Relaxed structures from a DFT study of a regular O atom near the interface of amorphous SiO2 on β-Ga2O3(-201)

They can include metastable forms and reference structures, such as a clean host or a free molecule. Learned potentials proposed many of the starting structures, and made any amorphous part.

A reaction's end (Ga60HO156Si33, charge +1), relaxed in HSE06:
250
Lattice="10.5862 0 0 0.3246 10.5813 0 0 0 27.0751" pbc="T T T"
Ga 4.098 6.862 0.299
Ga 8.007 0.581 0.358
Ga 1.809 4.761 0.697
O 3.539 5.186 0.856
O 5.811 7.195 0.912
O 8.044 9.392 0.916
O 9.769 0.916 0.992
O 1.471 3.029 1.021
O 8.945 6.555 1.042
O 2.139 0.375 1.211
Ga 6.365 8.853 1.323
O 10.764 8.857 1.303
O 6.997 1.663 1.414
Ga 10.365 2.557 1.427
O 3.025 8.015 1.395
O 4.193 2.401 1.462
O 9.149 3.862 1.532
O 6.32 4.509 1.46
O 5.148 10.139 1.545
O 0.78 5.983 1.57
Ga 4.59 4.109 2.228
Ga 5.383 1.234 2.321
Ga 2.561 2.09 2.333
Ga 7.462 3.281 2.287
Ga 6.571 6.13 2.346
Ga 8.993 8.448 2.311
Ga 1.464 7.528 2.395
Ga 3.523 9.637 2.412
Ga 0.437 10.517 2.408
Ga 9.687 5.47 2.533
O 7.18 7.997 2.988
O 0.624 1.675 3.096
O 2.971 3.682 3.346
O 7.957 5.297 3.44
O 5.068 5.695 3.385
O 10.041 7.257 3.403
O 1.69 9.338 3.358
O 9.49 9.982 3.375
O 3.411 0.767 3.474
O 5.805 2.892 3.457
O 6.364 0.108 3.635
O 8.56 2.27 3.626
O 0.16 4.357 3.688
O 2.306 6.506 3.731
O 4.522 8.55 3.666
Ga 8.019 0.615 4.201
Ga 10.19 2.729 4.317
Ga 1.863 4.796 4.253
Ga 4.018 6.886 4.254
Ga 6.171 9.06 4.268
Ga 3.407 0.943 5.326
Ga 5.605 3.073 5.276
Ga 7.775 5.22 5.303
Ga 9.939 7.312 5.292
Ga 1.552 9.413 5.285
O 7.304 3.535 5.849
O 1.042 7.747 5.829
O 3.235 9.833 5.845
O 5.101 1.396 5.86
O 9.48 5.625 5.859
O 0.061 0.06 6.007
O 6.586 6.41 6.017
O 8.738 8.502 6.001
O 7.898 0.724 6.061
O 2.236 2.144 6.077
O 10.092 2.817 6.127
O 4.437 4.243 6.075
O 1.682 4.903 6.097
O 3.843 7.016 6.091
O 6.022 9.16 6.082
Ga 9.387 10.041 7.047
Ga 6.089 0.361 7.142
Ga 0.702 1.56 7.136
Ga 8.282 2.465 7.123
Ga 2.894 3.665 7.132
Ga 10.501 4.557 7.148
Ga 5.052 5.785 7.096
Ga 2.088 6.659 7.093
Ga 7.203 7.92 7.105
Ga 4.239 8.797 7.133
O 9.495 1.223 8.106
O 3.272 5.409 8.119
O 0.53 6.097 8.112
O 5.443 7.543 8.086
O 2.677 8.203 8.089
O 7.615 9.68 8.078
O 4.851 10.357 8.11
O 6.756 1.884 8.166
O 1.101 3.318 8.173
O 8.938 3.965 8.171
O 10.425 8.949 8.231
O 1.715 0.473 8.326
O 6.102 4.715 8.305
O 8.258 6.81 8.277
O 3.921 2.602 8.371
Ga 9.936 7.289 8.84
Ga 7.765 5.16 8.925
Ga 1.517 9.382 8.876
Ga 3.384 0.94 8.993
Ga 5.588 3.074 8.981
Ga 9.359 1.323 9.961
Ga 3.133 5.517 9.985
Ga 5.273 7.66 9.962
Ga 7.435 9.807 9.96
Ga 0.961 3.418 10.062
O 7 8.075 10.384
O 9.163 10.224 10.39
O 4.83 5.954 10.458
O 0.432 1.756 10.576
O 2.645 3.867 10.611
O 9.825 7.298 10.685
O 4.186 8.909 10.674
O 1.317 9.401 10.698
O 5.984 0.359 10.815
O 3.153 1.138 10.796
O 5.634 3.239 10.827
O 7.669 5.198 10.788
O 2.029 6.76 10.76
O 10.363 4.568 10.939
O 8.325 2.278 11.274
Ga 7.972 7.035 11.617
Ga 10.223 9.162 11.618
Ga 0.5 6.177 11.697
Ga 2.702 8.36 11.743
Ga 5.736 4.918 11.818
Ga 1.492 0.697 11.922
Ga 6.428 1.832 11.975
Ga 3.543 2.797 12.034
Ga 8.771 4.133 11.997
Ga 4.667 10.448 11.958
O 8.636 8.65 12.449
O 10.376 0.169 12.632
O 6.361 6.48 12.62
O 2.942 9.995 12.681
O 4.765 1.583 12.778
O 4.193 4.419 12.836
O 0.687 7.856 12.835
O 1.925 2.307 12.931
O 8.962 5.947 12.949
Ga 9.123 1.404 12.957
O 1.425 5.151 13.015
O 3.652 7.272 12.998
O 6.976 3.69 13.17
O 5.699 9.366 13.171
O 7.479 0.736 13.341
O 9.691 3.098 13.35
Ga 7.473 9.507 13.539
Ga 3.093 5.683 13.608
Ga 0.843 3.541 13.748
Ga 5.379 7.637 13.72
Si 8.405 6.571 14.423
O 7.381 7.847 14.52
Si 0.547 7.883 14.469
Si 6.976 3.867 14.828
O 9.768 7.222 15.044
O 0.849 9.382 14.951
O 1.655 6.859 15.058
O 7.784 5.252 15.16
O 4.821 7.255 15.403
O 7.641 2.549 15.514
O 5.487 3.973 15.493
O 0.744 4.193 15.453
O 9.255 0.412 15.617
O 3.139 5.16 15.644
Si 1.5 5.5 15.954
Si 0.478 10.449 16.101
O 1.143 1.146 16.302
Si 8.095 1.277 16.394
O 3.221 2.804 16.432
Si 4.174 4.099 16.407
Si 4.849 8.046 16.765
O 3.9 9.382 16.841
O 6.856 0.359 16.898
O 6.375 8.495 17.143
Si 2.113 2.01 17.303
O 0.946 5.943 17.375
O 0.492 9.566 17.44
O 8.895 1.743 17.706
O 4.486 4.588 17.923
O 4.247 7.154 17.996
Si 6.741 9.803 18.005
O 3.025 1.065 18.213
O 8.081 4.159 18.184
O 1.293 2.949 18.343
Si 3.803 10.12 18.291
O 9.139 6.432 18.709
Si 4.866 5.917 18.807
O 6.465 6.139 18.82
Si 10.759 6.281 18.758
O 5.354 10.136 18.829
Si 8.437 2.744 18.863
Si 0.984 9.218 18.939
O 7.98 9.539 19.026
Si 7.893 5.478 19.102
O 2.57 9.462 19.141
O 0.747 7.67 19.294
O 7.071 2.211 19.56
Si 0.611 3.458 19.73
O 0.541 5.069 19.742
O 10.538 10.1 19.841
O 9.703 2.849 19.855
O 4.293 5.894 20.323
Si 8.99 9.808 20.269
O 7.891 4.986 20.643
Si 6.935 1.57 21.048
O 8.088 0.46 21.119
O 1.383 3.076 21.076
O 5.473 0.92 21.267
O 9.086 8.577 21.322
O 3.315 10.291 21.725
Si 4.386 5.595 21.926
Si 7.289 4.359 22.01
O 7.321 2.745 22.084
Si 4.131 0.832 22.158
O 3.514 2.303 22.209
O 5.728 4.731 22.161
Si 2.324 3.359 22.346
O 3.024 4.811 22.347
O 0.869 8.814 22.558
Si 9.808 8.679 22.771
Si 2.153 9.804 22.809
O 4.517 6.877 22.916
O 8.249 4.936 23.168
O 1.182 0.626 23.252
O 9.269 10.014 23.533
O 9.287 7.367 23.576
O 4.574 0.512 23.678
O 1.452 3.142 23.738
O 3.04 9.233 24.03
Si 8.247 6.234 24.122
O 6.715 6.631 24.312
Si 0.921 1.733 24.367
Si 5.201 7.179 24.381
O 5.51 8.758 24.642
Si 4.405 9.905 24.628
O 9.924 1.663 24.684
Si 8.988 0.327 24.872
H 0.25 4.513 25.615
O 8.759 5.781 25.583
O 4.249 6.687 25.578
O 7.672 0.788 25.656
O 1.685 1.414 25.77
O 9.95 9.873 25.969
O 4.11 10.481 26.114
O 10.711 7.401 26.244
O 1.822 9.4 26.376
O 0.312 4.897 26.498
Si 2.294 0.196 26.654
Si 9.769 6.194 26.745
Si 0.359 8.902 26.719

A reaction's end (Ga60HO156Si33, charge +1), relaxed in HSE06:
250
Lattice="10.5862 0 0 0.3246 10.5813 0 0 0 27.0751" pbc="T T T"
Ga 4.11 6.835 0.262
Ga 7.991 0.567 0.371
H 8.806 3.987 0.499
Ga 1.7 4.81 0.57
O 3.472 5.192 0.824
O 5.827 7.165 0.894
O 8.043 9.379 0.936
O 9.774 0.885 0.977
O 8.992 6.463 1.041
O 1.521 3.059 1.06
O 2.131 0.375 1.227
Ga 10.455 2.493 1.347
Ga 6.364 8.824 1.321
O 10.764 8.837 1.315
O 6.989 1.643 1.445
O 9.055 3.713 1.393
O 3.082 8.03 1.377
O 4.204 2.4 1.467
O 6.315 4.471 1.454
O 5.163 10.127 1.54
O 0.872 5.987 1.738
Ga 4.532 4.141 2.17
Ga 5.368 1.213 2.333
Ga 2.578 2.107 2.347
Ga 6.591 6.107 2.317
Ga 8.997 8.479 2.336
Ga 7.361 3.243 2.411
Ga 1.569 7.545 2.394
Ga 3.549 9.642 2.411
Ga 0.465 10.496 2.392
Ga 9.746 5.593 2.573
O 7.183 7.97 2.989
O 0.622 1.666 3.079
O 2.987 3.684 3.375
O 7.98 5.21 3.397
O 5.082 5.686 3.357
O 1.713 9.329 3.359
O 9.51 10.005 3.381
O 3.434 0.767 3.474
O 5.785 2.863 3.492
O 9.974 7.291 3.464
O 6.376 0.092 3.646
O 8.568 2.278 3.61
O 10.717 4.329 3.622
O 4.539 8.545 3.672
O 2.338 6.544 3.796
Ga 8.025 0.618 4.205
Ga 1.843 4.821 4.204
Ga 10.203 2.712 4.31
Ga 4.065 6.873 4.274
Ga 6.188 9.044 4.278
Ga 3.412 0.934 5.331
Ga 5.594 3.069 5.304
Ga 7.777 5.212 5.283
Ga 9.925 7.326 5.339
Ga 1.554 9.408 5.289
O 7.304 3.532 5.841
O 9.48 5.617 5.841
O 1.035 7.752 5.848
O 3.238 9.827 5.846
O 5.1 1.388 5.875
O 0.063 0.058 6.006
O 6.593 6.409 5.997
O 8.725 8.519 6.021
O 7.904 0.735 6.062
O 2.236 2.137 6.072
O 10.095 2.812 6.115
O 4.436 4.25 6.083
O 1.667 4.898 6.067
O 3.863 7.016 6.106
O 6.023 9.157 6.092
Ga 0.705 1.556 7.135
Ga 8.281 2.465 7.122
Ga 2.886 3.667 7.12
Ga 10.505 4.554 7.136
Ga 5.058 5.785 7.105
Ga 2.09 6.654 7.087
Ga 7.2 7.921 7.116
Ga 4.242 8.793 7.139
Ga 9.387 10.052 7.063
Ga 6.087 0.358 7.156
O 9.497 1.225 8.107
O 3.263 5.404 8.114
O 0.526 6.095 8.101
O 5.454 7.537 8.093
O 2.68 8.197 8.091
O 7.614 9.688 8.088
O 4.848 10.354 8.118
O 6.754 1.889 8.165
O 1.101 3.317 8.165
O 8.941 3.964 8.16
O 10.428 8.948 8.235
O 1.717 0.469 8.324
O 6.108 4.713 8.302
O 8.263 6.806 8.271
O 3.919 2.602 8.365
Ga 9.94 7.287 8.843
Ga 7.771 5.157 8.925
Ga 1.521 9.378 8.878
Ga 3.382 0.942 8.994
Ga 5.583 3.076 8.983
Ga 9.361 1.324 9.967
Ga 3.129 5.518 9.983
Ga 5.276 7.658 9.971
Ga 7.436 9.809 9.972
Ga 0.962 3.419 10.058
O 7.005 8.073 10.382
O 9.167 10.224 10.39
O 4.829 5.949 10.451
O 0.436 1.756 10.57
O 2.645 3.866 10.606
O 9.825 7.297 10.685
O 4.187 8.908 10.674
O 1.318 9.402 10.699
O 5.983 0.363 10.818
O 3.154 1.14 10.797
O 5.633 3.24 10.827
O 7.671 5.197 10.785
O 2.026 6.762 10.755
O 10.363 4.569 10.933
O 8.326 2.278 11.275
Ga 7.974 7.034 11.619
Ga 10.225 9.163 11.621
Ga 0.501 6.176 11.698
Ga 2.703 8.361 11.744
Ga 5.732 4.918 11.819
Ga 1.493 0.7 11.924
Ga 6.428 1.836 11.98
Ga 3.541 2.801 12.037
Ga 8.772 4.132 11.995
Ga 4.668 10.45 11.96
O 8.635 8.652 12.447
O 10.377 0.172 12.63
O 6.359 6.482 12.612
O 2.943 9.997 12.682
O 4.764 1.586 12.779
O 4.19 4.423 12.835
O 0.687 7.856 12.834
O 1.924 2.309 12.931
O 8.961 5.946 12.947
Ga 9.123 1.405 12.968
O 1.427 5.151 13.012
O 3.652 7.271 12.993
O 6.974 3.689 13.166
O 5.702 9.367 13.168
O 7.479 0.735 13.34
O 9.692 3.1 13.349
Ga 7.474 9.506 13.543
Ga 3.091 5.686 13.617
Ga 5.379 7.638 13.717
Ga 0.843 3.543 13.751
Si 8.406 6.569 14.424
O 7.381 7.844 14.517
Si 0.547 7.884 14.469
Si 6.973 3.865 14.827
O 0.844 9.384 14.947
O 9.768 7.219 15.042
O 1.656 6.86 15.054
O 7.781 5.25 15.157
O 4.819 7.258 15.397
O 7.639 2.547 15.508
O 5.482 3.971 15.486
O 0.74 4.198 15.452
O 9.251 0.414 15.614
O 3.137 5.161 15.641
Si 1.498 5.503 15.957
Si 0.475 10.45 16.1
O 1.139 1.149 16.294
Si 8.091 1.277 16.395
O 3.215 2.804 16.425
Si 4.171 4.097 16.404
Si 4.847 8.048 16.761
O 3.896 9.383 16.837
O 6.85 0.359 16.892
O 6.372 8.498 17.139
Si 2.106 2.012 17.299
O 0.942 5.951 17.374
O 0.493 9.566 17.437
O 8.888 1.744 17.705
O 4.486 4.586 17.917
O 4.243 7.151 17.985
Si 6.737 9.806 18.004
O 3.018 1.066 18.206
O 8.07 4.157 18.185
O 1.283 2.951 18.334
Si 3.798 10.121 18.288
O 9.134 6.429 18.707
Si 4.864 5.918 18.801
O 6.462 6.142 18.814
Si 10.754 6.282 18.76
O 5.349 10.139 18.824
Si 8.428 2.743 18.867
Si 0.98 9.22 18.939
O 7.976 9.547 19.024
Si 7.886 5.477 19.105
O 2.568 9.461 19.138
O 0.74 7.672 19.293
O 7.062 2.206 19.56
Si 0.606 3.457 19.727
O 0.538 5.068 19.737
O 10.534 10.106 19.834
O 9.697 2.851 19.852
O 4.286 5.895 20.311
Si 8.988 9.815 20.269
O 7.883 4.987 20.645
O 8.093 0.469 21.12
Si 6.928 1.568 21.052
O 1.384 3.068 21.064
O 5.477 0.896 21.278
O 9.083 8.582 21.317
O 3.301 10.304 21.735
Si 4.372 5.604 21.917
Si 7.278 4.365 22.016
O 7.299 2.749 22.084
Si 4.125 0.839 22.16
O 3.53 2.318 22.174
O 5.719 4.749 22.161
Si 2.324 3.357 22.337
O 3.016 4.815 22.331
O 0.866 8.827 22.549
Si 9.809 8.678 22.766
Si 2.143 9.817 22.823
O 4.488 6.9 22.89
O 8.244 4.928 23.175
O 1.173 0.626 23.295
O 9.257 10.005 23.536
O 9.311 7.355 23.56
O 4.548 0.533 23.69
O 1.469 3.128 23.722
O 3.031 9.234 24.04
Si 8.247 6.245 24.105
O 6.714 6.677 24.211
Si 5.201 7.199 24.341
Si 0.906 1.761 24.389
O 5.496 8.775 24.646
Si 4.388 9.918 24.634
O 9.91 1.643 24.711
Si 8.984 0.304 24.883
O 4.28 6.671 25.55
O 8.667 5.859 25.607
O 7.667 0.774 25.673
O 1.659 1.435 25.806
O 9.918 9.819 25.971
O 4.091 10.491 26.123
O 10.762 7.36 26.261
O 1.802 9.411 26.391
O 0.18 4.81 26.619
Si 2.275 0.205 26.66
Si 9.813 6.121 26.689
Si 0.35 8.868 26.72

A reaction's end (Ga60HO156Si33, charge +1), relaxed in r2SCAN:
250
Lattice="10.5862 0 0 0.3246 10.5813 0 0 0 27.0751" pbc="T T T"
Ga 4.105 6.838 0.266
Ga 7.992 0.564 0.378
H 8.799 3.972 0.498
Ga 1.71 4.803 0.566
O 3.483 5.183 0.824
O 5.834 7.158 0.88
O 8.051 9.368 0.926
O 9.783 0.879 0.969
O 8.994 6.465 1.045
O 1.534 3.051 1.059
O 2.132 0.367 1.234
Ga 10.463 2.49 1.343
Ga 6.369 8.819 1.317
O 10.772 8.828 1.31
O 9.06 3.714 1.397
O 6.328 4.463 1.444
O 3.08 8.022 1.385
O 6.995 1.639 1.454
O 4.209 2.391 1.46
O 5.165 10.122 1.532
O 0.879 5.973 1.738
Ga 4.542 4.132 2.172
Ga 5.371 1.204 2.344
Ga 6.603 6.101 2.307
Ga 9.01 8.459 2.32
Ga 2.584 2.097 2.352
Ga 7.373 3.241 2.425
Ga 1.562 7.535 2.408
Ga 3.557 9.629 2.417
Ga 0.477 10.487 2.387
Ga 9.755 5.574 2.572
O 7.198 7.953 2.987
O 0.64 1.654 3.085
O 3.002 3.67 3.387
O 7.989 5.192 3.397
O 5.096 5.674 3.358
O 1.724 9.322 3.363
O 9.521 9.989 3.378
O 3.456 0.758 3.475
O 5.788 2.86 3.494
O 10 7.279 3.46
O 6.383 0.079 3.647
O 8.58 2.267 3.614
O 0.139 4.314 3.624
O 4.552 8.534 3.674
O 2.345 6.535 3.803
Ga 8.037 0.603 4.205
Ga 1.852 4.809 4.21
Ga 10.219 2.693 4.317
Ga 4.077 6.861 4.278
Ga 6.206 9.025 4.282
Ga 3.417 0.935 5.333
Ga 5.594 3.073 5.306
Ga 7.78 5.212 5.284
Ga 9.93 7.326 5.336
Ga 1.556 9.409 5.291
O 7.307 3.532 5.847
O 9.484 5.616 5.846
O 5.104 1.391 5.881
O 1.038 7.753 5.857
O 3.241 9.826 5.852
O 0.061 0.066 5.996
O 6.59 6.416 5.986
O 8.722 8.523 6.007
O 7.902 0.734 6.065
O 2.232 2.142 6.059
O 10.094 2.815 6.123
O 4.432 4.258 6.075
O 1.666 4.899 6.073
O 3.864 7.02 6.11
O 6.024 9.159 6.097
Ga 0.709 1.557 7.14
Ga 8.286 2.464 7.125
Ga 2.887 3.666 7.123
Ga 10.508 4.554 7.14
Ga 5.059 5.787 7.111
Ga 2.094 6.654 7.091
Ga 7.203 7.921 7.118
Ga 4.247 8.792 7.141
Ga 9.39 10.052 7.064
Ga 6.095 0.357 7.154
O 9.504 1.22 8.108
O 3.27 5.403 8.117
O 0.535 6.089 8.116
O 5.461 7.534 8.096
O 2.689 8.192 8.105
O 7.624 9.684 8.09
O 4.862 10.347 8.129
O 6.766 1.882 8.181
O 1.109 3.313 8.167
O 8.95 3.957 8.177
O 10.433 8.948 8.232
O 1.725 0.469 8.322
O 6.112 4.709 8.3
O 8.267 6.803 8.268
O 3.923 2.598 8.36
Ga 9.944 7.287 8.846
Ga 7.774 5.155 8.931
Ga 1.528 9.378 8.881
Ga 3.392 0.937 9.001
Ga 5.585 3.072 8.988
Ga 9.354 1.336 9.968
Ga 3.126 5.527 9.986
Ga 5.272 7.668 9.974
Ga 7.431 9.821 9.972
Ga 0.962 3.425 10.061
O 7.004 8.082 10.388
O 9.165 10.232 10.395
O 4.83 5.955 10.454
O 0.435 1.76 10.576
O 2.648 3.872 10.61
O 2.016 6.776 10.744
O 9.82 7.308 10.689
O 4.18 8.924 10.67
O 1.318 9.422 10.704
O 5.975 0.378 10.814
O 3.156 1.148 10.803
O 5.614 3.243 10.834
O 7.663 5.202 10.791
O 10.356 4.575 10.929
O 8.32 2.287 11.279
Ga 7.977 7.043 11.621
Ga 10.223 9.173 11.623
Ga 0.497 6.179 11.701
Ga 2.695 8.369 11.747
Ga 5.735 4.926 11.821
Ga 1.493 0.704 11.925
Ga 6.429 1.844 11.988
Ga 3.549 2.81 12.037
Ga 8.77 4.136 12.001
Ga 4.667 10.458 11.966
O 8.641 8.658 12.463
O 10.38 0.173 12.646
O 6.365 6.489 12.618
O 2.943 10.002 12.696
O 4.766 1.592 12.798
O 4.196 4.431 12.85
O 0.698 7.863 12.828
O 1.929 2.312 12.936
Ga 9.127 1.407 12.986
O 1.43 5.154 13.009
O 8.973 5.952 12.951
O 3.656 7.278 12.981
O 6.976 3.698 13.165
O 5.705 9.376 13.173
O 7.474 0.745 13.351
O 9.692 3.107 13.362
Ga 3.094 5.698 13.626
Ga 7.479 9.513 13.562
Ga 5.38 7.643 13.715
Ga 0.849 3.547 13.756
Si 8.415 6.577 14.433
O 7.38 7.848 14.532
Si 0.56 7.892 14.466
Si 6.977 3.872 14.83
O 0.868 9.392 14.94
O 1.67 6.864 15.05
O 9.78 7.232 15.049
O 7.79 5.256 15.165
O 4.806 7.247 15.387
O 7.647 2.551 15.504
O 5.486 3.975 15.49
O 0.731 4.206 15.459
O 9.245 0.402 15.591
O 3.138 5.16 15.649
Si 1.501 5.509 15.962
Si 0.474 10.452 16.091
O 1.124 1.161 16.285
Si 8.088 1.268 16.379
O 3.213 2.793 16.413
Si 4.169 4.089 16.404
Si 4.829 8.044 16.752
O 3.883 9.387 16.828
O 6.841 0.352 16.869
O 6.357 8.489 17.137
Si 2.093 2.019 17.294
O 0.946 5.968 17.378
O 0.489 9.566 17.431
O 8.889 1.724 17.696
O 4.47 4.57 17.925
O 4.216 7.142 17.97
Si 6.731 9.803 17.993
O 2.992 1.068 18.214
O 8.066 4.15 18.162
O 1.271 2.972 18.323
Si 3.789 10.124 18.284
O 9.117 6.438 18.679
Si 8.42 2.734 18.849
Si 4.846 5.915 18.793
O 6.447 6.139 18.79
Si 10.738 6.291 18.758
O 5.344 10.148 18.815
Si 0.976 9.224 18.939
O 7.978 9.55 19.008
Si 7.874 5.476 19.079
O 2.568 9.448 19.138
O 0.717 7.68 19.306
O 7.047 2.2 19.537
Si 0.589 3.462 19.724
O 0.508 5.075 19.74
O 9.682 2.844 19.847
O 10.537 10.124 19.833
O 4.271 5.907 20.305
Si 8.987 9.821 20.259
O 7.874 4.992 20.624
Si 6.918 1.57 21.036
O 8.089 0.475 21.108
O 1.369 3.07 21.062
O 5.469 0.891 21.266
O 9.079 8.584 21.306
O 3.29 10.308 21.727
Si 4.361 5.613 21.913
Si 7.271 4.372 22
O 7.291 2.754 22.066
Si 4.117 0.844 22.151
O 3.527 2.327 22.159
O 5.71 4.757 22.153
Si 2.316 3.362 22.333
O 3.002 4.824 22.328
O 0.859 8.824 22.547
Si 9.798 8.684 22.761
Si 2.136 9.817 22.821
O 4.478 6.911 22.887
O 8.241 4.934 23.16
O 1.162 0.625 23.298
O 9.248 10.02 23.523
O 9.293 7.367 23.565
O 4.539 0.545 23.685
O 1.468 3.129 23.724
O 3.031 9.236 24.038
Si 8.236 6.243 24.104
O 6.698 6.658 24.223
Si 5.191 7.205 24.342
Si 0.902 1.763 24.395
O 5.503 8.781 24.637
Si 4.391 9.923 24.632
O 9.904 1.65 24.722
Si 8.983 0.303 24.884
O 4.256 6.686 25.549
O 8.666 5.849 25.605
O 7.662 0.763 25.679
O 1.659 1.431 25.811
O 9.931 9.806 25.955
O 4.101 10.492 26.126
O 10.774 7.345 26.256
O 1.817 9.399 26.39
O 0.179 4.792 26.621
Si 2.281 0.2 26.664
Si 9.815 6.11 26.686
Si 0.361 8.857 26.711
